Relaxed structures: Im-3m Nb(110) on C2/c Y2SiO5(20-1)

8 cells of Nb(110) on 1 of Y2SiO5(20-1), with [001] along [010]; the film is strained by +1.8% and −4.1% in the plane and +2.4% along its normal. The learned potential PET-MAD placed the film on the substrate, for up to three pairs of terminations. DFT then relaxed up to 6 Å on each side of the interface, with the rest of the substrate held and the rest of the film rigid, and the same atoms of each slab alone.

The strained slab of Im-3m Nb(110) alone (Nb40), relaxed in r2SCAN+rVV10:
40
Lattice="6.704 0 0 -3.352 8.9375 0 0 0 22.4" pbc="T T F"
Nb 2.375 0.785 6.537
Nb 5.727 0.782 6.537
Nb 0.705 3.018 6.533
Nb 4.055 3.019 6.535
Nb -0.971 5.253 6.536
Nb 2.378 5.253 6.536
Nb -2.651 7.487 6.537
Nb 0.698 7.487 6.536
Nb 0.717 0.782 8.807
Nb 4.069 0.782 8.806
Nb -0.957 3.016 8.805
Nb 2.395 3.016 8.805
Nb 4.071 5.25 8.806
Nb 0.72 5.25 8.806
Nb -0.958 7.484 8.806
Nb 2.394 7.484 8.806
Nb 2.407 0.779 11.2
Nb 5.758 0.779 11.2
Nb 0.731 3.014 11.2
Nb 4.083 3.014 11.2
Nb -0.945 5.248 11.2
Nb 2.407 5.248 11.2
Nb -2.621 7.483 11.2
Nb 0.731 7.483 11.2
Nb 0.728 0.781 13.596
Nb 4.08 0.781 13.596
Nb -0.948 3.015 13.596
Nb 2.404 3.015 13.596
Nb 0.728 5.25 13.596
Nb 4.08 5.25 13.596
Nb -0.948 7.484 13.596
Nb 2.404 7.484 13.596
Nb 2.397 0.783 15.867
Nb 5.749 0.783 15.867
Nb 0.721 3.018 15.867
Nb 4.073 3.018 15.867
Nb -0.955 5.252 15.867
Nb 2.397 5.252 15.867
Nb -2.631 7.486 15.867
Nb 0.721 7.486 15.867
